Relaxed structures from a DFT study of Ba on Hf's site next to C on O's site in HfO2 (P21/c); at a 3-fold site of O

They can include metastable forms, forms that only their symmetry keeps from distorting, and reference structures, such as a clean host or a free molecule. Many lattices were held, and may come from another functional. Learned potentials proposed many of the starting structures, and made any amorphous part.

A supercell with the defect (1 Ba, 1 C, 31 Hf and 63 O atoms, charge +2), relaxed in r2SCAN:
96
Lattice="1.7293 0 -10.4475 9.3624 0 5.2101 -5.1136 -10.3633 0.0068" pbc="T T T"
O -1.355 -8.55 -9.488
Hf -2.502 -10.133 -8.886
O -0.688 -5.958 -8.705
O 4.321 -0.957 -8.642
O 1.025 -9.036 -7.908
O 1.086 -3.832 -7.94
O 1.512 -1.303 -7.763
O 1.586 -6.507 -7.738
O 3.487 -4.188 -7.146
O -1.776 -9.558 -6.967
Hf 5.099 -5.452 -6.78
Hf -0.01 -5.382 -6.775
Hf 5.088 -0.231 -6.74
Hf -2.894 -7.988 -6.312
Hf 2.176 -7.992 -6.305
Hf 2.138 -2.817 -6.349
Hf 7.369 -2.791 -6.312
O -1.118 -6.929 -6.144
O 3.877 -6.87 -6
O 3.763 -1.548 -5.769
O 5.765 -3.964 -5.358
O 0.589 -9.131 -5.315
O 5.728 -9.129 -5.283
O 0.587 -3.969 -5.327
O 0.894 -1.447 -5.308
O 1.143 -6.439 -5.153
O 6.229 -6.469 -5.129
O 6.213 -1.294 -5.141
O 2.98 -3.633 -4.604
O 2.9 -8.638 -4.413
O -2.229 -8.301 -4.398
O 8.01 -3.414 -4.392
Hf -0.463 -7.517 -4.174
Hf 4.735 -2.581 -4.218
Hf 4.638 -7.572 -4.137
Hf 9.715 -2.334 -4.1
Hf 1.729 -5.028 -3.795
Ba 2.233 -0.108 -3.819
Hf 1.703 -10.142 -3.709
Hf 6.927 -5.009 -3.736
O -1.541 -5.931 -3.458
O 8.509 -0.867 -3.401
O 3.457 -6.055 -3.328
O 0.046 -9.042 -2.736
O 5.281 -9.032 -2.742
O 0.258 -3.947 -2.678
O 5.386 -3.929 -2.74
O 5.551 -1.291 -2.597
O 0.737 -6.527 -2.507
O 5.826 -6.529 -2.522
O 0.509 -1.486 -2.477
C 3.321 -2.673 -2.299
O 2.726 -3.832 -2.03
O 2.399 -9.463 -1.824
O 7.63 -4.298 -1.806
Hf -0.902 -5.452 -1.521
Hf 4.364 -5.452 -1.52
Hf 9.285 -0.178 -1.531
O -2.556 -9.649 -1.385
Hf -0.74 -10.334 -1.342
O 3.118 -1.839 -1.329
Hf 6.421 -2.808 -1.12
Hf -3.783 -8.037 -1.042
Hf 1.424 -7.877 -1.026
Hf 1.013 -2.818 -1.015
O -2.023 -6.986 -0.828
O 7.948 -1.597 -0.791
O 3.034 -6.736 -0.746
O 4.805 -9.031 -0.223
O 4.812 -3.891 -0.15
O -0.346 -3.949 -0.067
O -0.126 -9.008 -0.001
O 0.268 -6.404 0.108
O 5.407 -6.393 0.069
O 0.263 -1.267 0.117
O 5.193 -1.231 0.137
O 2.108 -3.485 0.632
O 2.15 -8.629 0.836
O 7.105 -3.434 0.775
Hf 3.912 -7.634 1.126
Hf -1.32 -7.538 1.125
Hf 8.827 -2.382 1.056
Hf 3.826 -2.464 1.181
Hf 0.948 -4.978 1.539
Hf 6.036 -4.995 1.528
Hf 0.924 -10.115 1.58
O 2.649 -6.087 1.823
O 7.679 -0.872 1.807
O 4.477 -3.855 2.504
O 4.43 -8.993 2.615
O 4.994 -6.511 2.718
O 4.925 -1.349 2.739
O 1.628 -9.49 3.438
O 6.769 -4.334 3.432
Hf 8.505 -0.166 3.658
O 7.325 -1.713 4.433

A supercell with the defect (1 Ba, 1 C, 31 Hf and 63 O atoms, charge +2), relaxed in HSE06:
96
Lattice="1.7293 0 -10.4475 9.3624 0 5.2101 -5.1136 -10.3633 0.0068" pbc="T T T"
O -1.342 -8.571 -9.508
Hf -2.5 -10.134 -8.882
O -0.702 -5.98 -8.684
O 4.313 -0.97 -8.625
O 1.033 -9.036 -7.915
O 1.098 -3.832 -7.943
O 1.501 -1.3 -7.758
O 1.578 -6.504 -7.735
O 3.493 -4.18 -7.156
O -1.766 -9.545 -6.982
Hf 5.093 -5.452 -6.776
Hf -0.011 -5.382 -6.776
Hf 5.083 -0.231 -6.738
Hf -2.889 -7.99 -6.307
Hf 2.181 -7.99 -6.305
Hf 2.14 -2.817 -6.345
Hf 7.374 -2.789 -6.31
O -1.128 -6.905 -6.123
O 3.871 -6.859 -5.985
O 3.754 -1.538 -5.752
O 5.774 -3.96 -5.363
O 0.604 -9.129 -5.324
O 5.738 -9.13 -5.284
O 0.6 -3.973 -5.332
O 0.881 -1.457 -5.309
O 6.218 -6.47 -5.119
O 1.139 -6.443 -5.146
O 6.204 -1.296 -5.138
O 2.987 -3.643 -4.613
O 2.913 -8.652 -4.429
O -2.207 -8.331 -4.418
O 8.024 -3.433 -4.41
Hf -0.465 -7.519 -4.176
Hf 4.735 -2.584 -4.22
Hf 4.635 -7.573 -4.135
Hf 9.712 -2.334 -4.097
Hf 1.734 -5.031 -3.798
Ba 2.196 -0.106 -3.812
Hf 1.708 -10.142 -3.711
Hf 6.931 -5.008 -3.734
O -1.556 -5.958 -3.437
O 8.496 -0.886 -3.379
O 3.452 -6.063 -3.312
O 0.062 -9.048 -2.746
O 5.29 -9.034 -2.746
O 0.271 -3.952 -2.681
O 5.394 -3.931 -2.745
O 5.549 -1.291 -2.596
O 0.73 -6.527 -2.502
O 5.819 -6.529 -2.511
O 0.482 -1.489 -2.47
C 3.32 -2.67 -2.308
O 2.731 -3.818 -2.037
O 2.41 -9.445 -1.84
O 7.645 -4.277 -1.826
Hf -0.902 -5.452 -1.522
Hf 4.366 -5.455 -1.515
Hf 9.278 -0.178 -1.53
Hf -0.733 -10.327 -1.352
O -2.533 -9.619 -1.419
O 3.104 -1.825 -1.363
Hf 6.425 -2.811 -1.122
Hf -3.78 -8.038 -1.038
Hf 1.435 -7.872 -1.025
Hf 1.01 -2.816 -1.016
O -2.035 -6.961 -0.807
O 7.931 -1.58 -0.77
O 3.033 -6.726 -0.733
O 4.809 -9.027 -0.226
O 4.82 -3.887 -0.157
O -0.339 -3.945 -0.072
O -0.115 -9.005 -0.013
O 0.264 -6.403 0.112
O 5.4 -6.396 0.08
O 0.256 -1.271 0.121
O 5.168 -1.227 0.141
O 2.112 -3.485 0.622
O 2.158 -8.641 0.822
O 7.119 -3.458 0.752
Hf 3.905 -7.635 1.129
Hf -1.322 -7.537 1.121
Hf 8.814 -2.38 1.054
Hf 3.823 -2.466 1.189
Hf 0.954 -4.975 1.541
Hf 6.04 -4.998 1.533
Hf 0.923 -10.113 1.578
O 2.641 -6.095 1.839
O 7.659 -0.888 1.824
O 4.487 -3.856 2.498
O 4.427 -8.989 2.619
O 4.985 -6.507 2.726
O 4.913 -1.349 2.745
O 1.633 -9.475 3.42
O 6.786 -4.31 3.411
Hf 8.493 -0.163 3.66
O 7.31 -1.692 4.457

A supercell with the defect (1 Ba, 1 C, 31 Hf and 63 O atoms, charge +2), relaxed in PBEsol:
96
Lattice="1.7293 0 -10.4475 9.3624 0 5.2101 -5.1136 -10.3633 0.0068" pbc="T T T"
O -1.348 -8.557 -9.498
Hf -2.502 -10.128 -8.886
O -0.695 -5.963 -8.7
O 4.318 -0.959 -8.635
O 1.025 -9.035 -7.907
O 1.087 -3.832 -7.942
O 1.512 -1.303 -7.764
O 1.586 -6.507 -7.741
O 3.487 -4.191 -7.144
O -1.771 -9.553 -6.974
Hf 5.098 -5.457 -6.777
Hf -0.008 -5.386 -6.776
Hf 5.089 -0.235 -6.738
Hf -2.896 -7.993 -6.312
Hf 2.172 -7.996 -6.306
Hf 2.137 -2.82 -6.348
Hf 7.366 -2.796 -6.31
O -1.123 -6.927 -6.14
O 3.875 -6.873 -6.001
O 3.754 -1.54 -5.762
O 5.765 -3.965 -5.353
O 0.591 -9.129 -5.315
O 5.728 -9.13 -5.282
O 0.589 -3.967 -5.329
O 0.893 -1.446 -5.309
O 1.142 -6.437 -5.158
O 6.227 -6.469 -5.128
O 6.211 -1.291 -5.142
O 2.982 -3.631 -4.602
O 2.902 -8.636 -4.413
O -2.223 -8.312 -4.402
O 8.013 -3.414 -4.392
Hf -0.462 -7.514 -4.175
Hf 4.734 -2.572 -4.216
Hf 4.639 -7.566 -4.136
Hf 9.719 -2.331 -4.101
Hf 1.726 -5.023 -3.796
Ba 2.208 -0.101 -3.817
Hf 1.704 -10.138 -3.71
Hf 6.922 -5.003 -3.733
O -1.549 -5.937 -3.456
O 8.51 -0.866 -3.403
O 3.455 -6.053 -3.327
O 0.061 -9.035 -2.732
O 5.283 -9.031 -2.74
O 0.256 -3.944 -2.681
O 5.379 -3.925 -2.732
O 5.555 -1.292 -2.597
O 0.735 -6.524 -2.51
O 5.824 -6.529 -2.521
O 0.51 -1.484 -2.481
C 3.328 -2.671 -2.309
O 2.724 -3.829 -2.036
O 2.402 -9.468 -1.822
O 7.63 -4.297 -1.809
Hf -0.901 -5.457 -1.522
Hf 4.364 -5.455 -1.517
Hf 9.288 -0.183 -1.532
O -2.547 -9.641 -1.403
Hf -0.732 -10.334 -1.348
O 3.123 -1.832 -1.338
Hf 6.418 -2.811 -1.118
Hf -3.785 -8.042 -1.043
Hf 1.422 -7.883 -1.03
Hf 1.013 -2.82 -1.017
O -2.027 -6.981 -0.823
O 7.947 -1.597 -0.788
O 3.036 -6.744 -0.747
O 4.806 -9.036 -0.219
O -0.344 -3.952 -0.067
O 4.81 -3.895 -0.142
O -0.125 -9.009 0.001
O 0.268 -6.405 0.106
O 5.407 -6.397 0.071
O 0.262 -1.265 0.115
O 5.192 -1.232 0.139
O 2.11 -3.48 0.632
O 2.149 -8.628 0.836
O 7.106 -3.437 0.772
Hf 3.912 -7.631 1.126
Hf -1.317 -7.533 1.124
Hf 8.827 -2.38 1.056
Hf 3.829 -2.459 1.186
Hf 0.948 -4.972 1.538
Hf 6.03 -4.991 1.529
Hf 0.923 -10.111 1.581
O 2.649 -6.086 1.821
O 7.677 -0.873 1.809
O 4.476 -3.853 2.512
O 4.431 -8.996 2.614
O 4.991 -6.512 2.719
O 4.925 -1.349 2.74
O 1.63 -9.492 3.439
O 6.771 -4.333 3.429
Hf 8.506 -0.17 3.659
O 7.324 -1.716 4.433

A supercell with the defect (1 Ba, 1 C, 31 Hf and 63 O atoms, charge +2), relaxed in RPBE:
96
Lattice="1.7293 0 -10.4475 9.3624 0 5.2101 -5.1136 -10.3633 0.0068" pbc="T T T"
O -1.373 -8.516 -9.46
Hf -2.5 -10.126 -8.889
O -0.662 -5.918 -8.743
O 4.33 -0.942 -8.66
O 1.011 -9.033 -7.899
O 1.072 -3.83 -7.932
O 1.525 -1.304 -7.766
O 1.6 -6.51 -7.743
O 3.491 -4.181 -7.141
O -1.791 -9.577 -6.945
Hf 5.103 -5.452 -6.784
Hf -0.013 -5.383 -6.774
Hf 5.091 -0.232 -6.741
Hf -2.898 -7.99 -6.312
Hf 2.17 -7.995 -6.303
Hf 2.137 -2.814 -6.348
Hf 7.368 -2.794 -6.311
O -1.1 -6.971 -6.177
O 3.882 -6.884 -6.022
O 3.761 -1.543 -5.769
O 5.754 -3.968 -5.353
O 0.57 -9.135 -5.304
O 5.713 -9.127 -5.282
O 0.57 -3.961 -5.322
O 0.914 -1.428 -5.295
O 1.147 -6.433 -5.164
O 6.242 -6.467 -5.141
O 6.224 -1.289 -5.147
O 2.978 -3.632 -4.6
O 2.876 -8.608 -4.383
O -2.26 -8.274 -4.359
O 7.983 -3.374 -4.353
Hf -0.468 -7.517 -4.174
Hf 4.731 -2.572 -4.215
Hf 4.638 -7.57 -4.14
Hf 9.717 -2.333 -4.098
Hf 1.722 -5.027 -3.794
Ba 2.259 -0.104 -3.821
Hf 1.697 -10.142 -3.705
Hf 6.923 -5.009 -3.738
O -1.514 -5.887 -3.497
O 8.532 -0.828 -3.438
O 3.464 -6.043 -3.346
O 0.02 -9.036 -2.727
O 5.268 -9.027 -2.735
O 0.24 -3.939 -2.673
O 5.376 -3.923 -2.733
O 5.55 -1.289 -2.6
O 0.748 -6.531 -2.514
O 5.837 -6.533 -2.534
O 0.546 -1.477 -2.492
C 3.321 -2.678 -2.301
O 2.716 -3.844 -2.027
O 2.375 -9.496 -1.793
O 7.602 -4.338 -1.768
Hf -0.903 -5.456 -1.521
Hf 4.364 -5.453 -1.524
Hf 9.292 -0.177 -1.53
Hf -0.753 -10.336 -1.335
O -2.596 -9.7 -1.346
O 3.129 -1.849 -1.315
Hf 6.412 -2.803 -1.117
Hf -3.783 -8.039 -1.049
Hf 1.417 -7.883 -1.026
Hf 1.008 -2.816 -1.013
O -1.994 -7.033 -0.867
O 3.038 -6.75 -0.765
O 7.979 -1.634 -0.831
O 4.8 -9.042 -0.21
O -0.358 -3.956 -0.057
O 4.797 -3.901 -0.14
O -0.139 -9.013 0.014
O 0.277 -6.402 0.102
O 5.419 -6.39 0.059
O 0.273 -1.257 0.116
O 5.215 -1.235 0.131
O 2.105 -3.481 0.637
O 7.076 -3.388 0.815
O 2.135 -8.606 0.864
Hf 3.919 -7.636 1.125
Hf -1.318 -7.537 1.129
Hf 8.841 -2.383 1.061
Hf 3.828 -2.463 1.179
Hf 0.947 -4.976 1.539
Hf 6.034 -4.992 1.522
Hf 0.926 -10.118 1.585
O 2.663 -6.071 1.802
O 7.71 -0.84 1.774
O 4.469 -3.852 2.514
O 4.439 -9.002 2.607
O 5.008 -6.518 2.709
O 4.94 -1.35 2.733
O 1.615 -9.521 3.472
O 6.741 -4.379 3.47
Hf 8.52 -0.166 3.653
O 7.357 -1.755 4.394
